Relaxed structures: I41/amd Sn(100) on P6/mmm MgB2(10-10)

8 cells of Sn(100) on 14 of MgB2(10-10), with [021] along [2-42-9]; the film is strained by +1.1% and −0.3% in the plane and −0.7% along its normal. The learned potential PET-MAD placed the film on the substrate, for up to three pairs of terminations. DFT then relaxed up to 6 Å on each side of the interface, with the rest of the substrate held and the rest of the film rigid, and the same atoms of each slab alone.

The interface (B140Mg70Sn64), relaxed in r2SCAN+rVV10:
274
Lattice="6.135 10.4743 0 -12.27 3.4914 0 0 0 35.84" pbc="T T F"
Mg -10.744 3.494 6.668
Mg -7.676 3.494 6.668
Mg -4.609 3.494 6.668
Mg -1.541 3.494 6.668
Mg 1.526 3.494 6.668
Mg -7.676 6.986 6.668
Mg -4.609 6.986 6.668
Mg -1.541 6.986 6.668
Mg 1.526 6.986 6.668
Mg -7.676 10.477 6.668
Mg -4.609 10.477 6.668
Mg -1.541 10.477 6.668
Mg 1.526 10.477 6.668
Mg 4.594 10.477 6.668
B -3.069 1.744 7.598
B -0.002 1.744 7.598
B -9.204 5.236 7.598
B -6.137 5.236 7.598
B -3.069 5.236 7.598
B -0.002 5.236 7.598
B 3.066 5.236 7.598
B -6.137 8.727 7.598
B -3.069 8.727 7.598
B -0.002 8.727 7.598
B 3.066 8.727 7.598
B -6.137 12.219 7.598
B -3.069 12.219 7.598
B -0.002 12.219 7.598
B -4.604 1.747 8.362
B -1.536 1.746 8.362
B -10.739 5.238 8.362
B -7.672 5.238 8.362
B -4.604 5.238 8.362
B -1.537 5.238 8.362
B 1.531 5.238 8.362
B -7.672 8.729 8.362
B -4.604 8.729 8.362
B -1.536 8.729 8.362
B 1.531 8.729 8.362
B 4.598 8.729 8.362
B -4.604 12.221 8.362
B -1.537 12.221 8.362
Mg -0.002 0 9.307
Mg -9.205 3.492 9.307
Mg -6.137 3.492 9.307
Mg -3.069 3.492 9.307
Mg -0.002 3.492 9.307
Mg -9.205 6.983 9.307
Mg -6.137 6.983 9.307
Mg -3.069 6.983 9.307
Mg -0.002 6.983 9.307
Mg 3.066 6.983 9.307
Mg -6.137 10.475 9.307
Mg -3.069 10.475 9.307
Mg -0.002 10.475 9.307
Mg 3.066 10.475 9.307
B -4.602 1.747 10.161
B -1.535 1.747 10.161
B -10.737 5.239 10.161
B -7.67 5.239 10.161
B -4.602 5.239 10.161
B -1.535 5.239 10.161
B 1.533 5.239 10.161
B -7.67 8.73 10.161
B -4.602 8.73 10.161
B -1.535 8.73 10.161
B 1.533 8.73 10.161
B 4.6 8.73 10.161
B -4.602 12.221 10.161
B -1.535 12.221 10.161
B -6.136 1.747 11.018
B -3.069 1.747 11.018
B -0.001 1.747 11.018
B -9.204 5.238 11.018
B -6.136 5.238 11.018
B -3.069 5.238 11.018
B -0.001 5.238 11.018
B 3.066 5.238 11.018
B -6.136 8.73 11.018
B -3.069 8.73 11.018
B -0.001 8.73 11.018
B 3.066 8.73 11.018
B -6.136 12.221 11.018
B -3.069 12.221 11.018
Mg -10.736 3.491 11.903
Mg -7.669 3.491 11.903
Mg -4.601 3.491 11.903
Mg -1.534 3.491 11.903
Mg 1.534 3.491 11.903
Mg -7.669 6.983 11.903
Mg -4.601 6.983 11.903
Mg -1.534 6.983 11.903
Mg 1.534 6.983 11.903
Mg -7.669 10.474 11.903
Mg -4.601 10.474 11.903
Mg -1.534 10.474 11.903
Mg 1.534 10.474 11.903
Mg 4.601 10.474 11.903
B -6.135 1.746 12.788
B -3.067 1.746 12.788
B 0 1.746 12.788
B -9.203 5.237 12.788
B -6.135 5.237 12.788
B -3.068 5.237 12.788
B 0 5.237 12.788
B 3.067 5.237 12.788
B -6.135 8.729 12.788
B -3.067 8.729 12.788
B 0 8.729 12.788
B 3.067 8.729 12.788
B -6.135 12.22 12.788
B -3.068 12.22 12.788
B -4.601 1.746 13.674
B -1.534 1.746 13.674
B -10.736 5.237 13.674
B -7.669 5.237 13.674
B -4.601 5.237 13.674
B -1.534 5.237 13.674
B 1.534 5.237 13.674
B -7.669 8.729 13.674
B -4.601 8.729 13.674
B -1.534 8.729 13.674
B 1.534 8.729 13.674
B 4.601 8.729 13.674
B -4.601 12.22 13.674
B -1.534 12.22 13.674
Mg -9.202 3.5 14.559
Mg -6.135 3.501 14.565
Mg -3.069 3.492 14.561
Mg -0.007 3.49 14.552
Mg -9.206 6.983 14.552
Mg -6.13 6.978 14.553
Mg -3.06 6.983 14.557
Mg 0.003 6.984 14.565
Mg 3.068 6.974 14.565
Mg -6.132 10.464 14.56
Mg -3.065 10.471 14.559
Mg 0 10.475 14.561
Mg 3.068 10.469 14.56
Mg 6.134 10.472 14.555
B -4.605 1.748 15.44
B -1.539 1.734 15.444
B 1.542 8.725 15.442
B 4.609 8.719 15.436
B -4.597 12.22 15.435
B -1.534 12.228 15.435
B -10.743 5.238 15.452
B -7.669 5.243 15.464
B -4.596 5.242 15.474
B -1.532 5.236 15.472
B 1.531 5.234 15.468
B -7.668 8.719 15.458
B -4.594 8.723 15.453
B -1.527 8.736 15.45
B -3.071 1.736 16.307
B -0.009 1.74 16.301
B -6.142 1.76 16.309
B -3.058 5.246 16.318
B -0.005 5.226 16.314
B -9.21 5.263 16.311
B -6.13 5.263 16.341
B -9.203 8.697 16.326
B -6.125 8.694 16.311
B -3.054 8.726 16.322
B 0.01 8.733 16.317
B 3.081 8.712 16.318
B -6.127 12.207 16.3
B -3.069 12.23 16.294
Mg -10.743 3.506 17.213
Mg -7.676 3.512 17.223
Mg -4.6 3.476 17.223
Mg -1.541 3.466 17.216
Mg 1.505 3.512 17.195
Mg -7.663 6.982 17.176
Mg -4.559 6.97 17.206
Mg -1.518 7.002 17.235
Mg 1.536 7.007 17.226
Mg -4.591 10.446 17.216
Mg 4.613 10.441 17.222
Mg -7.663 10.457 17.213
Mg -1.536 10.493 17.217
Mg 1.537 10.473 17.201
B -3.087 1.708 18.108
B -6.149 1.762 18.102
B -0.025 1.76 18.122
B -3.058 5.205 18.147
B -9.235 5.29 18.135
B -9.189 8.713 18.14
B -6.114 8.682 18.119
B -3.042 8.703 18.149
B 3.097 8.714 18.106
B 0.024 8.765 18.122
B -6.111 12.178 18.102
B -3.071 12.229 18.096
B -6.152 5.263 18.163
B 0.004 5.255 18.15
B -4.591 12.205 18.739
B -4.625 1.721 18.828
B -1.563 1.703 18.806
B -1.525 5.214 18.826
B -10.766 5.27 18.804
B -4.582 8.713 18.847
B 4.638 8.667 18.843
B -1.5 8.773 18.823
B 1.575 8.77 18.839
B -1.546 12.265 18.825
B -7.703 5.246 18.908
B -4.607 5.168 18.919
B 1.554 5.303 18.892
B -7.643 8.729 18.886
Sn -5.948 7.001 20.106
Sn -9.068 7.066 20.127
Sn -7.465 10.371 20.529
Sn 1.586 10.5 20.522
Sn -5.012 3.292 20.551
Sn -7.928 3.641 20.576
Sn 1.793 7.205 20.564
Sn 4.627 10.153 20.625
Sn -1.476 10.818 20.645
Sn 0.116 4.714 20.708
Sn -3.055 5.699 20.694
Sn -2.094 2.671 20.893
Sn -4.344 9.744 20.914
Sn 0.855 1.635 21.015
Sn -1.126 7.877 20.953
Sn -4.422 12.732 20.954
Sn -6.542 6.792 23.436
Sn 2.728 7.182 23.509
Sn -9.533 7.651 23.532
Sn -6.51 9.824 23.523
Sn 1.184 10.701 23.546
Sn -7.75 4.053 23.593
Sn 4.221 9.843 23.609
Sn -1.864 11.536 23.629
Sn -4.743 3.197 23.654
Sn -0.414 5.083 23.728
Sn -3.558 5.908 23.724
Sn -3.38 8.921 23.668
Sn -1.654 2.354 23.785
Sn -10.729 4.959 23.835
Sn -0.291 8.091 23.761
Sn -5.06 12.463 23.778
Sn 0.219 1.811 26.577
Sn -2.849 2.684 26.577
Sn -5.916 3.557 26.577
Sn -8.984 4.43 26.577
Sn 0.637 4.745 26.576
Sn -2.43 5.617 26.576
Sn -5.498 6.49 26.576
Sn -8.565 7.363 26.576
Sn 1.752 7.485 26.577
Sn -1.315 8.358 26.577
Sn -4.383 9.23 26.577
Sn 5.238 9.545 26.576
Sn -7.45 10.103 26.577
Sn 2.171 10.418 26.576
Sn -0.897 11.291 26.576
Sn -3.964 12.164 26.576
Sn -1.496 2.304 29.297
Sn -4.563 3.177 29.297
Sn -7.631 4.05 29.297
Sn 2.317 4.27 29.291
Sn -10.698 4.923 29.297
Sn -0.751 5.143 29.291
Sn -3.818 6.015 29.291
Sn -6.886 6.888 29.291
Sn 3.105 7.105 29.297
Sn 0.038 7.978 29.297
Sn -3.03 8.85 29.297
Sn -6.097 9.723 29.297
Sn 3.85 9.943 29.291
Sn 0.783 10.816 29.291
Sn -2.285 11.689 29.291
Sn -5.352 12.562 29.291

The strained slab of I41/amd Sn(100) alone (Sn64), relaxed in r2SCAN+rVV10:
64
Lattice="6.135 10.4743 0 -12.27 3.4914 0 0 0 21.6" pbc="T T F"
Sn 0.134 1.853 6.617
Sn -2.934 2.726 6.615
Sn -6 3.598 6.615
Sn -9.068 4.47 6.616
Sn 0.873 4.697 6.608
Sn -2.195 5.569 6.611
Sn -5.263 6.441 6.611
Sn -8.33 7.314 6.608
Sn 1.668 7.527 6.617
Sn -1.399 8.399 6.613
Sn -4.466 9.269 6.613
Sn 5.474 9.497 6.609
Sn -7.534 10.144 6.617
Sn 2.408 10.37 6.608
Sn -0.66 11.243 6.611
Sn -3.728 12.114 6.611
Sn -1.504 2.32 9.373
Sn -4.571 3.193 9.372
Sn -7.639 4.064 9.372
Sn -10.706 4.938 9.373
Sn -0.562 5.107 9.366
Sn -3.63 5.98 9.367
Sn -6.698 6.851 9.367
Sn 3.098 7.121 9.375
Sn -9.765 7.725 9.364
Sn 0.029 7.994 9.372
Sn -3.038 8.867 9.37
Sn -6.105 9.738 9.373
Sn 4.039 9.908 9.365
Sn 0.972 10.781 9.365
Sn -2.096 11.653 9.367
Sn -5.164 12.526 9.367
Sn 0.298 1.803 12.259
Sn -2.77 2.676 12.259
Sn -5.837 3.549 12.259
Sn -8.905 4.422 12.259
Sn 0.716 4.737 12.258
Sn -2.351 5.609 12.258
Sn -5.419 6.482 12.258
Sn -8.486 7.355 12.258
Sn 1.831 7.477 12.259
Sn -1.236 8.35 12.259
Sn -4.304 9.223 12.259
Sn 5.317 9.537 12.258
Sn -7.371 10.095 12.259
Sn 2.25 10.41 12.258
Sn -0.818 11.283 12.258
Sn -3.885 12.156 12.258
Sn -1.417 2.296 14.979
Sn -4.484 3.169 14.979
Sn -7.552 4.042 14.979
Sn 2.396 4.262 14.973
Sn -10.619 4.915 14.979
Sn -0.672 5.135 14.973
Sn -3.739 6.007 14.973
Sn -6.807 6.88 14.973
Sn 3.184 7.097 14.979
Sn 0.117 7.97 14.979
Sn -2.951 8.842 14.979
Sn -6.018 9.715 14.979
Sn 3.929 9.935 14.973
Sn 0.862 10.808 14.973
Sn -2.206 11.681 14.973
Sn -5.273 12.554 14.973

The interface (B140Mg70Sn64), relaxed in r2SCAN+rVV10:
274
Lattice="6.135 10.4743 0 -12.27 3.4914 0 0 0 35.84" pbc="T T F"
B -6.139 1.748 6.507
B -3.072 1.748 6.507
B -0.004 1.748 6.507
B -9.207 5.24 6.507
B -6.139 5.24 6.507
B -3.072 5.24 6.507
B -0.004 5.24 6.507
B 3.063 5.24 6.507
B -6.139 8.731 6.507
B -3.072 8.731 6.507
B -0.004 8.731 6.507
B 3.063 8.731 6.507
B -6.139 12.223 6.507
B -3.072 12.223 6.507
B -4.607 1.748 6.989
B -1.539 1.748 6.989
B -10.742 5.24 6.989
B -7.674 5.24 6.989
B -4.607 5.24 6.989
B -1.539 5.24 6.989
B 1.528 5.24 6.989
B -7.674 8.731 6.989
B -4.607 8.731 6.989
B -1.539 8.731 6.989
B 1.528 8.731 6.989
B 4.596 8.731 6.989
B -4.607 12.223 6.989
B -1.539 12.223 6.989
Mg -0.002 0.002 8.021
Mg -9.204 3.493 8.021
Mg -6.137 3.493 8.021
Mg -3.069 3.493 8.021
Mg -0.002 3.493 8.021
Mg -9.204 6.984 8.021
Mg -6.137 6.984 8.021
Mg -3.069 6.984 8.021
Mg -0.001 6.984 8.021
Mg 3.066 6.984 8.021
Mg -6.137 10.476 8.021
Mg -3.069 10.476 8.021
Mg -0.002 10.476 8.021
Mg 3.066 10.476 8.021
B -4.603 1.746 8.856
B -1.535 1.746 8.856
B -10.738 5.237 8.856
B -7.67 5.237 8.856
B -4.603 5.237 8.856
B -1.535 5.237 8.856
B 1.532 5.237 8.856
B -7.67 8.729 8.856
B -4.603 8.729 8.856
B -1.535 8.729 8.856
B 1.532 8.729 8.856
B 4.6 8.729 8.856
B -4.603 12.22 8.856
B -1.535 12.22 8.856
B -6.137 1.747 9.71
B -3.07 1.746 9.71
B -0.002 1.746 9.71
B -9.205 5.238 9.71
B -6.137 5.238 9.71
B -3.07 5.238 9.71
B -0.002 5.238 9.71
B 3.065 5.238 9.71
B -6.137 8.729 9.71
B -3.07 8.729 9.71
B -0.002 8.729 9.71
B 3.065 8.729 9.71
B -6.137 12.221 9.71
B -3.07 12.221 9.71
Mg -10.739 3.491 10.617
Mg -7.671 3.491 10.617
Mg -4.604 3.491 10.617
Mg -1.536 3.491 10.617
Mg 1.531 3.491 10.617
Mg -7.671 6.983 10.617
Mg -4.604 6.983 10.617
Mg -1.536 6.983 10.617
Mg 1.531 6.983 10.617
Mg -7.671 10.474 10.617
Mg -4.604 10.474 10.617
Mg -1.536 10.474 10.617
Mg 1.531 10.474 10.617
Mg 4.599 10.474 10.617
B -6.135 1.746 11.469
B -3.067 1.746 11.469
B 0 1.746 11.469
B -9.203 5.237 11.469
B -6.135 5.237 11.469
B -3.068 5.237 11.469
B 0 5.237 11.469
B 3.067 5.237 11.469
B -6.135 8.729 11.469
B -3.067 8.729 11.469
B 0 8.729 11.469
B 3.067 8.729 11.469
B -6.135 12.22 11.469
B -3.068 12.22 11.469
B -4.601 1.746 12.354
B -1.534 1.746 12.354
B -10.736 5.237 12.354
B -7.669 5.237 12.354
B -4.601 5.237 12.354
B -1.534 5.237 12.354
B 1.534 5.237 12.354
B -7.669 8.729 12.354
B -4.601 8.729 12.354
B -1.534 8.729 12.354
B 1.534 8.729 12.354
B 4.601 8.729 12.354
B -4.601 12.22 12.354
B -1.534 12.22 12.354
Mg 0 0 13.24
Mg -9.203 3.491 13.24
Mg -6.135 3.491 13.24
Mg -3.067 3.491 13.24
Mg 0 3.491 13.24
Mg -9.203 6.983 13.24
Mg -6.135 6.983 13.24
Mg -3.068 6.983 13.24
Mg 0 6.983 13.24
Mg 3.067 6.983 13.24
Mg -6.135 10.474 13.24
Mg -3.067 10.474 13.24
Mg 0 10.474 13.24
Mg 3.067 10.474 13.24
B -4.599 1.742 14.135
B -1.535 1.743 14.138
B -10.739 5.235 14.135
B -7.671 5.232 14.136
B -4.604 5.236 14.132
B -1.534 5.236 14.13
B 1.536 5.236 14.13
B -7.666 8.729 14.134
B -4.599 8.727 14.134
B -1.531 8.73 14.135
B 1.538 8.729 14.137
B 4.6 8.73 14.132
B -4.6 12.218 14.13
B -1.53 12.217 14.133
B -3.066 1.742 15.016
B 0 1.741 15.01
B -9.206 5.233 14.999
B -6.137 5.232 14.994
B -3.07 5.236 14.987
B 0.001 5.237 14.985
B -9.2 8.728 14.985
B -6.132 8.724 14.991
B -3.064 8.73 14.993
B 0 8.727 15.001
B 3.074 8.729 15.01
B -6.134 12.22 14.994
B -3.066 12.216 14.992
B 0.001 12.215 15.01
Mg 1.532 3.485 15.842
Mg -7.669 6.973 15.85
Mg -4.599 6.979 15.843
Mg -1.532 6.982 15.844
Mg 1.536 6.989 15.847
Mg -4.597 10.478 15.848
Mg -10.739 3.486 15.858
Mg -7.674 3.484 15.862
Mg -4.604 3.482 15.851
Mg -1.534 3.486 15.854
Mg -7.661 10.473 15.854
Mg -1.536 10.479 15.862
Mg 1.54 10.47 15.862
Mg 4.611 10.473 15.874
B -3.065 1.748 16.838
B -0.001 1.747 16.845
B -9.204 5.24 16.833
B -6.14 5.238 16.827
B -3.067 5.243 16.806
B -0.001 5.252 16.8
B -9.197 8.718 16.813
B -6.131 8.71 16.819
B -3.062 8.719 16.831
B 0.005 8.713 16.831
B 3.075 8.712 16.831
B -6.128 12.212 16.821
B -3.067 12.217 16.822
B -0.002 12.217 16.838
B -4.602 5.243 17.538
B 1.533 5.237 17.523
B -1.532 5.257 17.55
B -7.661 8.709 17.548
B -4.594 8.703 17.545
B -4.598 12.216 17.543
B -4.604 1.753 17.586
B -1.529 1.752 17.619
B -10.739 5.249 17.559
B -7.674 5.243 17.575
B -1.532 8.717 17.552
B 1.542 8.7 17.592
B 4.617 8.705 17.587
B -1.539 12.221 17.589
Mg -9.227 3.5 18.524
Mg -6.157 3.526 18.499
Mg -3.076 3.562 18.468
Mg 0.021 3.583 18.472
Mg -3.056 6.943 18.508
Mg 3.044 6.897 18.477
Mg -9.215 7 18.5
Mg -6.117 6.98 18.507
Mg -0.013 6.962 18.52
Mg -6.077 10.407 18.504
Mg 0.028 10.415 18.478
Mg -3.143 10.457 18.534
Mg 3.075 10.465 18.49
Mg -6.063 13.941 18.571
Sn 4.583 8.537 20.245
Sn -1.515 1.969 20.345
Sn -1.5 12.076 20.303
Sn -4.582 1.776 20.361
Sn 1.574 8.649 20.498
Sn -1.563 8.744 20.516
Sn -4.62 5.069 20.61
Sn -1.542 5.231 20.642
Sn -7.653 5.389 20.562
Sn -7.697 8.565 20.607
Sn 1.527 5.412 20.671
Sn -10.801 5.675 20.668
Sn -4.538 8.278 20.733
Sn -9.964 2.977 21.436
Sn -5.221 11.002 21.474
Sn 4.258 10.39 22.448
Sn -6.095 1.841 23.006
Sn -0.503 9.38 23.321
Sn -1.398 3.796 23.661
Sn -4.866 4.64 23.679
Sn 1.435 2.789 23.798
Sn 1.75 5.756 23.778
Sn -7.547 8.414 23.812
Sn -7.786 5.47 23.853
Sn -4.427 7.566 23.88
Sn -1.395 6.666 24.044
Sn -3.409 1.721 24.071
Sn -8.799 2.705 24.115
Sn 2.467 8.588 24.065
Sn -3.319 10.289 24.084
Sn -6.557 11.157 24.111
Sn -11.848 3.553 24.183
Sn -0.997 0.47 26.817
Sn -4.065 1.343 26.817
Sn -7.133 2.216 26.817
Sn -10.2 3.089 26.817
Sn -0.579 3.403 26.816
Sn -3.647 4.276 26.816
Sn -6.714 5.149 26.816
Sn -9.782 6.022 26.816
Sn 0.536 6.144 26.817
Sn -2.531 7.017 26.817
Sn -5.599 7.889 26.817
Sn 4.022 8.204 26.816
Sn -8.666 8.762 26.817
Sn 0.955 9.077 26.816
Sn -2.113 9.95 26.816
Sn -5.18 10.823 26.816
Sn -2.712 0.963 29.536
Sn -5.78 1.836 29.536
Sn -8.847 2.708 29.536
Sn 1.101 2.929 29.531
Sn -11.915 3.581 29.536
Sn -1.967 3.801 29.531
Sn -5.034 4.674 29.531
Sn -8.102 5.547 29.531
Sn 1.889 5.763 29.536
Sn -1.178 6.636 29.536
Sn -4.246 7.509 29.536
Sn -7.313 8.382 29.536
Sn 2.634 8.602 29.531
Sn -0.433 9.475 29.531
Sn -3.501 10.348 29.531
Sn -6.568 11.221 29.531
